Relaxed structures: Fm-3m LiI(110) on Cmcm CaPtO3(110)

3 cells of LiI(110) on 2 of CaPtO3(110), with [1-1-2] along [001]; the film is strained by +0.6% and +0.0% in the plane and −0.1% along its normal. The learned potential PET-MAD placed the film on the substrate, for up to three pairs of terminations. DFT then relaxed up to 6 Å on each side of the interface, with the rest of the substrate held and the rest of the film rigid, and the same atoms of each slab alone.

The interface (32 Ca, 27 I, 27 Li, 96 O and 32 Pt atoms), relaxed in r2SCAN+rVV10:
214
Lattice="0 7.3569 0 -10.3379 0 0 0 0 56" pbc="T T F"
O -7.044 3.848 6.867
O -1.875 3.848 6.867
O -7.042 7.208 6.867
O -1.873 7.208 6.867
Ca -5.908 1.849 7.289
Ca -0.739 1.849 7.289
O -9.153 5.524 7.583
O -3.984 5.524 7.583
Pt -8.517 3.723 8.044
Pt -3.348 3.723 8.044
Pt -8.515 7.325 8.043
Pt -3.346 7.325 8.043
O -7.856 1.846 8.34
O -2.688 1.846 8.34
Ca -6.093 5.526 8.312
Ca -0.924 5.526 8.312
O -5.223 0.323 9.085
O -0.054 0.323 9.085
O -5.221 3.361 9.084
O -0.052 3.361 9.084
O -8.089 3.976 9.966
O -2.92 3.976 9.966
O -8.092 7.058 9.965
O -2.923 7.058 9.965
Ca -6.867 1.84 10.327
Ca -1.698 1.84 10.327
O -5.356 5.518 10.638
O -0.187 5.518 10.638
Pt -9.776 3.679 11.001
Pt -4.607 3.679 11.001
Pt -9.777 7.355 11.001
Pt -4.607 7.355 11.001
O -9.006 1.838 11.276
O -3.837 1.838 11.276
Ca -7.371 5.518 11.697
Ca -2.202 5.518 11.697
O -6.296 0.347 12.116
O -1.127 0.347 12.116
O -6.296 3.331 12.116
O -1.127 3.331 12.116
O -9.044 4.026 12.889
O -3.875 4.026 12.889
O -9.044 7.009 12.889
O -3.875 7.009 12.889
Ca -7.898 1.839 13.254
Ca -2.729 1.839 13.254
O -6.342 5.518 13.751
O -1.173 5.518 13.751
Pt -5.563 0 13.999
Pt -0.394 0 13.999
Pt -5.563 3.679 13.999
Pt -0.394 3.679 13.999
O -9.953 1.839 14.248
O -4.784 1.839 14.248
Ca -8.398 5.518 14.744
Ca -3.228 5.518 14.744
O -7.251 0.347 15.11
O -2.082 0.347 15.11
O -7.251 3.331 15.11
O -2.082 3.331 15.11
O -9.999 4.026 15.882
O -4.83 4.026 15.882
O -9.999 7.009 15.882
O -4.83 7.009 15.882
Ca -8.853 1.839 16.248
Ca -3.684 1.839 16.248
O -7.297 5.518 16.744
O -2.128 5.518 16.744
Pt -6.518 0 16.993
Pt -1.349 0 16.993
Pt -6.518 3.679 16.993
Pt -1.349 3.679 16.993
O -5.739 1.839 17.241
O -0.57 1.839 17.241
Ca -9.352 5.518 17.737
Ca -4.184 5.518 17.737
O -8.206 0.347 18.103
O -3.037 0.347 18.103
O -8.206 3.331 18.103
O -3.037 3.331 18.103
O -5.785 4.026 18.875
O -0.616 4.026 18.875
O -5.785 7.009 18.875
O -0.616 7.009 18.875
Ca -9.808 1.839 19.241
Ca -4.639 1.839 19.241
O -8.252 5.518 19.738
O -3.083 5.518 19.738
Pt -7.473 0 19.986
Pt -2.304 0 19.986
Pt -7.473 3.679 19.986
Pt -2.304 3.679 19.986
O -6.694 1.839 20.234
O -1.525 1.839 20.234
Ca -10.307 5.518 20.731
Ca -5.138 5.518 20.731
O -9.161 0.347 21.096
O -3.992 0.347 21.096
O -9.161 3.331 21.096
O -3.992 3.331 21.096
O -6.74 4.026 21.869
O -1.571 4.026 21.869
O -6.74 7.009 21.869
O -1.571 7.009 21.869
Ca -5.594 1.839 22.235
Ca -0.425 1.839 22.235
O -9.207 5.518 22.731
O -4.038 5.518 22.731
Pt -8.428 0 22.979
Pt -3.259 0 22.979
Pt -8.428 3.679 22.979
Pt -3.259 3.679 22.979
O -7.649 1.839 23.228
O -2.48 1.839 23.228
Ca -6.093 5.518 23.724
Ca -0.925 5.518 23.724
O -10.116 0.347 24.09
O -4.947 0.347 24.09
O -10.116 3.331 24.09
O -4.947 3.331 24.09
O -7.701 4.029 24.866
O -2.537 4.011 24.856
O -7.688 7.023 24.852
O -2.53 7.006 24.858
Ca -6.584 1.822 25.26
Ca -1.415 1.856 25.258
O -10.165 5.517 25.701
O -4.997 5.517 25.707
Pt -9.378 -0.001 25.948
Pt -9.389 3.683 25.988
Pt -4.222 3.676 25.957
Pt -4.209 7.349 25.983
O -8.617 1.844 26.275
O -3.452 1.835 26.27
Ca -1.93 5.474 26.657
Ca -7.093 5.551 26.657
O -0.698 0.308 27.011
O -5.853 0.37 27.106
O -0.716 3.291 27.088
O -5.877 3.368 27.059
O -3.543 3.99 27.841
O -3.445 6.964 27.85
O -8.675 7.054 27.817
O -8.654 4.076 27.876
Ca -2.591 1.827 28.421
Ca -7.791 1.89 28.441
O -5.95 5.493 28.586
O -0.782 5.554 28.555
Pt -0.121 0.061 28.886
Pt -5.277 3.642 28.928
Pt -0.068 3.743 29.001
Pt -5.189 7.3 28.98
O -4.608 1.836 29.483
O -9.82 1.858 29.485
Ca -7.884 5.716 29.633
Ca -2.654 5.436 29.705
O -6.914 0.371 29.845
O -1.799 3.327 29.925
O -1.628 0.259 30.041
O -6.689 3.474 30.25
Li -6.06 1.69 30.862
Li -1.022 1.854 30.906
I -9.953 4.597 31.497
I -4.706 6.533 31.601
Li -7.043 3.731 32.141
I -8.242 1.239 32.619
I -4.571 2.914 34.035
I -1.321 0.116 34.287
Li -6.679 0.149 34.576
Li -9.73 2.371 34.638
I -8.045 5.026 34.57
Li -2.939 5.155 34.69
Li -2.987 1.462 36.149
Li -6.27 3.833 36.407
I -1.209 3.816 36.432
Li -9.928 6.356 36.408
I -4.686 6.435 36.438
I -8.084 1.41 36.657
Li -6.377 0.199 38.614
I -1.208 0.199 38.614
Li -9.823 2.652 38.614
I -4.654 2.652 38.614
I -8.1 5.104 38.614
Li -2.931 5.104 38.614
I -8.1 1.425 40.724
Li -2.931 1.425 40.724
Li -6.377 3.878 40.724
I -1.208 3.878 40.724
Li -9.823 6.33 40.724
I -4.654 6.33 40.724
Li -6.377 0.199 42.833
I -1.208 0.199 42.833
Li -9.823 2.652 42.833
I -4.654 2.652 42.833
I -8.1 5.104 42.833
Li -2.931 5.104 42.833
Li -2.942 1.42 44.828
Li -6.388 3.872 44.828
Li -9.833 6.325 44.828
I -8.107 1.419 44.914
I -1.216 3.872 44.914
I -4.662 6.324 44.914
I -1.216 0.197 46.957
I -4.662 2.649 46.957
I -8.108 5.101 46.957
Li -6.38 0.199 47.239
Li -9.826 2.652 47.239
Li -2.934 5.104 47.239
Li -2.934 1.433 48.735
Li -6.38 3.886 48.735
Li -9.826 6.338 48.735
I -8.1 1.432 49.161
I -1.208 3.885 49.161
I -4.654 6.337 49.161

The strained slab of Fm-3m LiI(110) alone (27 I and 27 Li atoms), relaxed in r2SCAN+rVV10:
54
Lattice="0 7.3569 0 -10.3379 0 0 0 0 30.24" pbc="T T F"
I -7.186 1.279 6.685
I -3.74 3.731 6.685
I -0.294 6.183 6.685
Li -2.021 1.287 7.109
Li -8.913 3.74 7.109
Li -5.467 6.192 7.109
Li -8.914 0.062 8.607
Li -5.468 2.514 8.607
Li -2.022 4.966 8.607
I -3.743 0.057 8.885
I -0.297 2.51 8.885
I -7.189 4.962 8.885
I -7.188 1.282 10.926
I -3.742 3.735 10.926
I -0.296 6.187 10.926
Li -2.022 1.288 11.009
Li -8.914 3.74 11.009
Li -5.468 6.192 11.009
Li -8.914 0.058 13.008
I -3.745 0.058 13.008
Li -5.468 2.51 13.008
I -0.299 2.51 13.008
I -7.191 4.963 13.008
Li -2.022 4.963 13.008
I -7.191 1.284 15.118
Li -2.022 1.284 15.118
Li -8.914 3.736 15.118
I -3.745 3.736 15.118
Li -5.468 6.189 15.118
I -0.299 6.189 15.118
Li -8.914 0.058 17.228
I -3.745 0.058 17.228
Li -5.468 2.51 17.228
I -0.299 2.51 17.228
I -7.191 4.963 17.228
Li -2.022 4.963 17.228
Li -2.011 1.279 19.223
Li -8.903 3.731 19.223
Li -5.457 6.183 19.223
I -7.183 1.278 19.309
I -3.737 3.73 19.309
I -0.291 6.183 19.309
I -3.737 0.055 21.352
I -0.291 2.508 21.352
I -7.183 4.96 21.352
Li -8.91 0.058 21.633
Li -5.464 2.51 21.633
Li -2.018 4.963 21.633
Li -2.019 1.292 23.129
Li -8.911 3.744 23.129
Li -5.465 6.197 23.129
I -7.191 1.291 23.555
I -3.745 3.743 23.555
I -0.299 6.196 23.555

The interface (32 Ca, 27 I, 27 Li, 96 O and 32 Pt atoms), relaxed in r2SCAN+rVV10:
214
Lattice="0 7.3569 0 -10.3379 0 0 0 0 56" pbc="T T F"
O -9.605 0.928 6.927
O -4.436 0.928 6.927
O -7.191 4.321 7.484
O -2.022 4.321 7.484
Ca -6.016 2.398 7.596
Ca -0.847 2.398 7.596
O -9.485 5.71 8.182
O -4.316 5.71 8.182
Pt -8.913 0.264 8.546
Pt -3.744 0.264 8.546
Pt -8.693 3.95 8.611
Pt -3.524 3.95 8.611
O -7.96 2.01 8.72
O -2.792 2.01 8.72
Ca -6.332 5.598 9.202
Ca -1.163 5.598 9.202
O -5.327 3.416 9.675
O -0.158 3.416 9.675
O -5.32 0.347 9.753
O -0.151 0.347 9.753
O -8.075 7.033 10.446
O -2.906 7.033 10.446
O -8.115 3.99 10.516
O -2.946 3.99 10.516
Ca -6.946 1.832 10.784
Ca -1.777 1.832 10.784
O -5.365 5.515 11.312
O -0.196 5.515 11.312
Pt -9.793 3.674 11.584
Pt -4.623 3.674 11.584
Pt -9.754 7.351 11.594
Pt -4.585 7.351 11.594
O -8.997 1.837 11.821
O -3.828 1.837 11.821
Ca -7.418 5.553 12.294
Ca -2.249 5.553 12.294
O -6.296 0.347 12.687
O -1.127 0.347 12.687
O -6.296 3.331 12.687
O -1.127 3.331 12.687
O -9.044 4.026 13.46
O -3.875 4.026 13.46
O -9.044 7.009 13.46
O -3.875 7.009 13.46
Ca -7.898 1.839 13.825
Ca -2.729 1.839 13.825
O -6.342 5.518 14.321
O -1.173 5.518 14.321
Pt -5.563 0 14.57
Pt -0.394 0 14.57
Pt -5.563 3.679 14.57
Pt -0.394 3.679 14.57
O -9.953 1.839 14.818
O -4.784 1.839 14.818
Ca -8.398 5.518 15.315
Ca -3.228 5.518 15.315
O -7.251 0.347 15.68
O -2.082 0.347 15.68
O -7.251 3.331 15.68
O -2.082 3.331 15.68
O -9.999 4.026 16.453
O -4.83 4.026 16.453
O -9.999 7.009 16.453
O -4.83 7.009 16.453
Ca -8.853 1.839 16.818
Ca -3.684 1.839 16.818
O -7.297 5.518 17.315
O -2.128 5.518 17.315
Pt -6.518 0 17.563
Pt -1.349 0 17.563
Pt -6.518 3.679 17.563
Pt -1.349 3.679 17.563
O -5.739 1.839 17.812
O -0.57 1.839 17.812
Ca -9.352 5.518 18.308
Ca -4.184 5.518 18.308
O -8.206 0.347 18.674
O -3.037 0.347 18.674
O -8.206 3.331 18.674
O -3.037 3.331 18.674
O -5.785 4.026 19.446
O -0.616 4.026 19.446
O -5.785 7.009 19.446
O -0.616 7.009 19.446
Ca -9.808 1.839 19.812
Ca -4.639 1.839 19.812
O -8.252 5.518 20.308
O -3.083 5.518 20.308
Pt -7.473 0 20.557
Pt -2.304 0 20.557
Pt -7.473 3.679 20.557
Pt -2.304 3.679 20.557
O -6.694 1.839 20.805
O -1.525 1.839 20.805
Ca -10.307 5.518 21.301
Ca -5.138 5.518 21.301
O -9.161 0.347 21.667
O -3.992 0.347 21.667
O -9.161 3.331 21.667
O -3.992 3.331 21.667
O -6.74 4.026 22.44
O -1.571 4.026 22.44
O -6.74 7.009 22.44
O -1.571 7.009 22.44
Ca -5.594 1.839 22.805
Ca -0.425 1.839 22.805
O -9.207 5.518 23.301
O -4.038 5.518 23.301
Pt -8.428 0 23.55
Pt -3.259 0 23.55
Pt -8.428 3.679 23.55
Pt -3.259 3.679 23.55
O -7.649 1.839 23.799
O -2.48 1.839 23.799
Ca -6.093 5.518 24.295
Ca -0.925 5.518 24.295
O -10.116 0.347 24.66
O -4.947 0.347 24.66
O -10.116 3.331 24.66
O -4.947 3.331 24.66
O -7.675 4.026 25.421
O -2.528 4.021 25.428
O -7.709 7.004 25.428
O -2.539 7.007 25.431
Ca -6.552 1.832 25.82
Ca -1.395 1.817 25.78
O -10.157 5.526 26.276
O -4.999 5.515 26.296
Pt -4.243 0.002 26.542
Pt -9.36 3.691 26.497
Pt -4.202 3.681 26.558
Pt -9.373 7.353 26.555
O -8.607 1.844 26.791
O -3.439 1.835 26.779
Ca -1.927 5.539 27.232
Ca -7.027 5.553 27.317
O -0.676 3.364 27.558
O -5.93 0.372 27.651
O -0.674 0.394 27.695
O -5.839 3.348 27.708
O -8.635 3.99 28.354
O -3.403 4.023 28.415
O -3.529 6.976 28.381
O -8.635 6.968 28.456
Ca -2.413 1.844 28.813
Ca -7.652 1.834 28.856
O -0.757 5.478 29.128
O -5.938 5.458 29.328
Pt -0.067 3.608 29.431
Pt -5.122 3.605 29.584
Pt -5.162 7.305 29.569
Pt -0.029 7.286 29.571
O -4.359 1.756 29.865
O -9.711 1.815 30.003
Ca -7.921 5.098 30.264
Ca -2.664 5.5 30.303
O -6.848 3.228 30.44
O -1.752 0.407 30.473
O -1.552 3.359 30.593
O -4.237 6.725 31.222
Li -3.341 0.944 31.387
Li -0.769 1.824 31.406
I -6.966 0.436 31.537
I -10.171 6.209 32.139
I -4.223 3.585 32.265
Li -5.172 6.133 32.641
I -0.289 2.545 34.245
I -3.621 0.035 34.501
Li -9.007 0.065 34.543
Li -5.628 2.626 34.513
Li -2.054 4.909 34.504
I -7.214 4.997 34.495
I -7.213 1.282 36.435
Li -1.933 1.339 36.379
Li -8.936 3.728 36.384
Li -5.438 6.18 36.438
I -3.74 3.691 36.462
I -0.305 6.165 36.476
Li -8.918 0.043 38.592
I -3.749 0.043 38.592
Li -5.472 2.495 38.592
I -0.303 2.495 38.592
I -7.195 4.948 38.592
Li -2.026 4.948 38.592
I -7.195 1.269 40.702
Li -2.026 1.269 40.702
Li -8.918 3.722 40.702
I -3.749 3.722 40.702
Li -5.472 6.174 40.702
I -0.303 6.174 40.702
Li -8.918 0.043 42.812
I -3.749 0.043 42.812
Li -5.472 2.495 42.812
I -0.303 2.495 42.812
I -7.195 4.948 42.812
Li -2.026 4.948 42.812
Li -2.016 1.264 44.807
Li -8.908 3.716 44.807
Li -5.462 6.168 44.807
I -7.188 1.263 44.893
I -3.742 3.715 44.893
I -0.296 6.168 44.893
I -3.741 0.04 46.936
I -0.296 2.493 46.936
I -7.188 4.945 46.936
Li -8.915 0.043 47.217
Li -5.469 2.495 47.217
Li -2.023 4.948 47.217
Li -2.023 1.277 48.713
Li -8.915 3.729 48.713
Li -5.469 6.182 48.713
I -7.195 1.276 49.139
I -3.749 3.728 49.139
I -0.303 6.181 49.139
